Relaxed structures: R-3c Ga2O3(01-12) on P-31m BaSb2O6(10-11)

3 cells of Ga2O3(01-12) on 2 of BaSb2O6(10-11), with [01-1-1] along [1-210]; the film is strained by −0.1% and −1.4% in the plane and +1.1% along its normal. The learned potential PET-MAD placed the film on the substrate, for up to three pairs of terminations. DFT then relaxed up to 6 Å on each side of the interface, with the rest of the substrate held and the rest of the film rigid, and the same atoms of each slab alone.

The strained slab of R-3c Ga2O3(01-12) alone (60 Ga and 90 O atoms), relaxed in r2SCAN+rVV10:
150
Lattice="5.3134 0 0 0 14.7421 0 0 0 30.24" pbc="T T F"
O 3.39 2.389 6.717
O 0.733 3.381 6.717
O 3.39 7.303 6.717
O 0.733 8.295 6.717
O 3.39 12.217 6.717
O 0.733 13.209 6.717
Ga 5.156 1.811 7.129
Ga 2.499 3.959 7.129
Ga 5.156 6.725 7.129
Ga 2.499 8.873 7.129
Ga 5.155 11.639 7.129
Ga 2.499 13.787 7.129
O 3.986 0.152 7.708
O 1.329 0.704 7.709
O 3.986 5.066 7.708
O 1.329 5.618 7.709
O 3.986 9.98 7.709
O 1.329 10.533 7.709
Ga 2.821 1.619 8.528
Ga 0.164 4.152 8.528
Ga 2.821 6.533 8.528
Ga 0.164 9.066 8.528
Ga 2.821 11.447 8.528
Ga 0.164 13.98 8.528
O 4.73 2.421 8.959
O 2.073 3.349 8.959
O 4.73 7.335 8.959
O 2.073 8.263 8.959
O 4.73 12.249 8.959
O 2.073 13.178 8.959
O 2.971 0.904 10.315
O 0.314 4.867 10.315
O 2.971 5.818 10.315
O 0.314 9.782 10.315
O 2.971 10.732 10.315
O 0.314 14.696 10.315
Ga 4.856 1.661 10.69
Ga 2.2 4.11 10.69
Ga 4.856 6.574 10.69
Ga 2.2 9.025 10.69
Ga 4.856 11.489 10.69
Ga 2.2 13.939 10.69
O 1.015 2.622 11.469
O 3.671 3.149 11.469
O 1.015 7.536 11.469
O 3.671 8.063 11.469
O 1.015 12.45 11.469
O 3.671 12.977 11.469
Ga 2.489 1.661 12.226
Ga 5.145 4.109 12.225
Ga 2.489 6.575 12.226
Ga 5.145 9.023 12.225
Ga 2.489 11.489 12.226
Ga 5.145 13.937 12.225
O 4.375 0.911 12.561
O 1.719 4.861 12.56
O 4.375 5.825 12.561
O 1.719 9.775 12.56
O 4.375 10.739 12.561
O 1.719 14.689 12.56
O 2.644 2.406 13.998
O 5.3 3.37 13.998
O 2.644 7.32 13.998
O 5.3 8.284 13.998
O 2.644 12.234 13.998
O 5.3 13.198 13.998
Ga 4.528 1.657 14.333
Ga 1.872 4.122 14.334
Ga 4.528 6.572 14.333
Ga 1.872 9.036 14.334
Ga 4.528 11.486 14.333
Ga 1.872 13.95 14.334
O 3.347 0.166 15.114
O 0.691 0.693 15.113
O 3.347 5.08 15.114
O 0.691 5.607 15.113
O 3.347 9.994 15.114
O 0.691 10.521 15.113
Ga 2.165 1.652 15.895
Ga 4.822 4.118 15.895
Ga 2.165 6.566 15.895
Ga 4.822 9.032 15.895
Ga 2.165 11.48 15.895
Ga 4.822 13.946 15.895
O 4.052 2.404 16.229
O 1.395 3.368 16.23
O 4.052 7.318 16.229
O 1.395 8.282 16.23
O 4.052 12.232 16.229
O 1.395 13.196 16.23
O 2.32 0.913 17.667
O 4.978 4.863 17.667
O 2.32 5.827 17.667
O 4.978 9.777 17.667
O 2.32 10.741 17.667
O 4.978 14.691 17.667
Ga 4.205 1.665 18.003
Ga 1.548 4.114 18.003
Ga 4.205 6.579 18.003
Ga 1.548 9.028 18.003
Ga 4.205 11.493 18.003
Ga 1.548 13.943 18.003
O 0.367 2.623 18.783
O 3.024 3.15 18.782
O 0.367 7.537 18.783
O 3.024 8.064 18.782
O 0.367 12.451 18.783
O 3.024 12.978 18.782
Ga 1.842 1.665 19.555
Ga 4.498 4.111 19.554
Ga 1.842 6.58 19.555
Ga 4.498 9.025 19.554
Ga 1.842 11.494 19.555
Ga 4.498 13.939 19.554
O 3.725 0.904 19.922
O 1.067 4.872 19.92
O 3.725 5.818 19.922
O 1.067 9.786 19.92
O 3.725 10.732 19.922
O 1.067 14.7 19.92
O 1.977 2.428 21.289
O 4.633 3.35 21.289
O 1.977 7.342 21.289
O 4.633 8.265 21.289
O 1.977 12.256 21.289
O 4.633 13.179 21.289
Ga 3.877 1.619 21.712
Ga 1.219 4.159 21.712
Ga 3.877 6.532 21.712
Ga 1.219 9.073 21.712
Ga 3.877 11.447 21.712
Ga 1.219 13.988 21.712
O 2.715 0.152 22.535
O 0.059 0.711 22.532
O 2.715 5.066 22.535
O 0.059 5.625 22.532
O 2.715 9.98 22.535
O 0.059 10.539 22.532
Ga 1.537 1.82 23.116
Ga 4.193 3.957 23.115
Ga 1.537 6.734 23.116
Ga 4.193 8.871 23.115
Ga 1.537 11.648 23.116
Ga 4.193 13.785 23.115
O 3.304 2.385 23.538
O 0.646 3.391 23.541
O 3.304 7.299 23.538
O 0.646 8.305 23.541
O 3.304 12.213 23.538
O 0.646 13.219 23.541
